Relaxed surfaces of CuAlS2 (Pmc21)

Miller indices refer to the conventional cell with roughly a = 3.7 Å, b = 6.5 Å, c = 6.2 Å. A slab's termination, or an adsorbate's site, needn't be the most stable one. Unless it was free, the lattice is the bulk crystal's, which may come from another functional.

A (010) slab (4 Al, 4 Cu and 8 S atoms), relaxed in r2SCAN:
16
Lattice="3.6849 0 0 0 6.1619 0 0 0 24.9584" pbc="T T F"
S 0 3.81 6.98
Cu 0 5.91 7.648
Al 1.842 3.191 8.137
S 1.842 0.885 8.204
Al 1.842 0.048 10.316
S 1.842 3.94 10.279
Cu 0 3.065 11.347
S 0 0.783 11.432
S 0 3.864 13.527
Cu 0 6.146 13.612
Al 1.842 3.129 14.642
S 1.842 0.859 14.68
Al 1.842 0.11 16.822
S 1.842 3.966 16.754
Cu 0 2.829 17.311
S 0 0.729 17.978
